Relaxed structures: P63/mmc Ti2GaC(0001) on Pm-3m LaB6(111)

4 cells of Ti2GaC(0001) on 1 of LaB6(111), with [2-1-10] along [10-1]; the film is strained by −4.3% and −4.3% in the plane and +2.4% along its normal. The learned potential PET-MAD placed the film on the substrate, for up to three pairs of terminations. DFT then relaxed up to 6 Å on each side of the interface, with the rest of the substrate held and the rest of the film rigid, and the same atoms of each slab alone.

The interface (30 B, 8 C, 8 Ga, 5 La and 16 Ti atoms), relaxed in r2SCAN+rVV10:
67
Lattice="5.8659 0 0 -2.9329 5.08 0 0 0 38.4" pbc="T T F"
B 0.809 0.465 7.355
B 5.06 0.463 7.36
B 2.936 4.149 7.357
La -0.007 3.385 7.765
B 2.072 1.197 8.086
B 3.797 1.196 8.087
B 2.934 2.686 8.082
B 2.933 0.692 9.569
B 2.064 2.196 9.566
B 3.8 2.195 9.567
La -2.93 5.074 10.123
B -0.881 2.88 10.543
B 0.879 2.88 10.542
B -0.002 4.404 10.544
B 0 2.37 11.987
B -0.881 3.895 11.987
B 0.881 3.895 11.987
La 2.933 1.693 12.466
B 0.001 1.016 12.949
B 2.054 4.572 12.949
B -2.053 4.572 12.951
B 0.885 0.51 14.382
B 4.982 0.51 14.378
B 2.934 4.058 14.382
La 0.002 3.385 15.018
B 2.058 1.188 15.363
B 3.811 1.186 15.364
B 2.933 2.704 15.363
B 2.936 0.66 16.823
B 2.042 2.208 16.823
B 3.829 2.208 16.823
La -2.928 5.077 17.05
B -0.887 2.874 17.874
B 0.892 2.872 17.874
B 0 4.411 17.874
Ti 2.924 1.698 19.389
Ti -0.003 1.703 19.769
Ti -1.465 4.232 19.77
Ti 1.456 4.23 19.769
C 1.488 0.863 20.891
C 4.37 0.863 20.891
C 2.929 3.359 20.891
C -0.004 3.389 20.975
Ti 2.931 0.026 22.09
Ti 5.864 0 22.089
Ti 1.485 2.529 22.088
Ti 4.375 2.528 22.089
Ga -0.007 1.697 24.316
Ga 2.926 1.697 24.316
Ga -1.473 4.237 24.316
Ga 1.46 4.237 24.316
Ti 2.926 0.004 26.517
Ti 5.859 0.004 26.517
Ti 1.459 2.544 26.517
Ti 4.392 2.544 26.517
C 1.459 0.849 27.694
C 4.392 0.849 27.694
C -0.008 3.389 27.694
C 2.925 3.389 27.694
Ti -0.007 1.697 28.88
Ti 2.926 1.697 28.88
Ti -1.474 4.237 28.88
Ti 1.459 4.237 28.88
Ga 2.929 0.003 31.07
Ga 5.862 0.003 31.07
Ga 1.463 2.542 31.07
Ga 4.396 2.542 31.07

The slab of Pm-3m LaB6(111) alone (30 B and 5 La atoms), relaxed in r2SCAN+rVV10:
35
Lattice="5.8659 0 0 -2.9329 5.08 0 0 0 24" pbc="T T F"
B 0.809 0.465 6.878
B 5.06 0.463 6.883
B 2.936 4.149 6.88
La -0.007 3.385 7.289
B 2.072 1.197 7.61
B 3.797 1.196 7.611
B 2.934 2.686 7.606
B 2.933 0.692 9.092
B 2.064 2.196 9.089
B 3.8 2.195 9.091
La -2.93 5.074 9.646
B -0.881 2.88 10.066
B 0.879 2.88 10.066
B -0.002 4.404 10.067
B 0 2.37 11.511
B -0.881 3.895 11.511
B 0.881 3.895 11.511
La 2.933 1.693 11.989
B 0.002 1.017 12.482
B -2.051 4.571 12.483
B 2.053 4.569 12.482
B 0.889 0.51 13.92
B 4.987 0.507 13.921
B 2.936 4.055 13.92
La 0.003 3.385 14.327
B 2.058 1.182 14.904
B 3.821 1.181 14.904
B 2.938 2.707 14.904
B 2.942 0.679 16.358
B 2.073 2.19 16.366
B 3.815 2.192 16.358
La -2.931 5.078 16.691
B -0.797 2.913 17.132
B 0.819 2.914 17.138
B 0.012 4.313 17.132

The strained slab of P63/mmc Ti2GaC(0001) alone (8 C, 8 Ga and 16 Ti atoms), relaxed in r2SCAN+rVV10:
32
Lattice="5.8659 0 0 -2.9329 5.08 0 0 0 25.6" pbc="T T F"
Ti -0.008 1.693 7.12
Ti 2.925 1.693 7.12
Ti -1.474 4.233 7.12
Ti 1.459 4.233 7.12
C 1.461 0.845 8.298
C 4.394 0.845 8.299
C -0.005 3.385 8.299
C 2.928 3.385 8.299
Ti 1.463 2.537 9.486
Ti 4.396 2.537 9.486
Ti -0.004 5.077 9.486
Ti 2.929 5.077 9.486
Ga -0.006 1.692 11.707
Ga 2.927 1.692 11.707
Ga -1.472 4.232 11.707
Ga 1.461 4.232 11.707
Ti 1.46 2.539 13.908
Ti 4.393 2.539 13.908
Ti -0.006 5.079 13.908
Ti 2.927 5.079 13.908
C 1.46 0.844 15.085
C 4.393 0.844 15.085
C -0.006 3.384 15.085
C 2.927 3.384 15.085
Ti -0.006 1.692 16.271
Ti 2.927 1.692 16.271
Ti -1.472 4.232 16.271
Ti 1.461 4.232 16.271
Ga 1.464 2.538 18.461
Ga 4.397 2.538 18.461
Ga -0.003 5.078 18.461
Ga 2.93 5.078 18.461
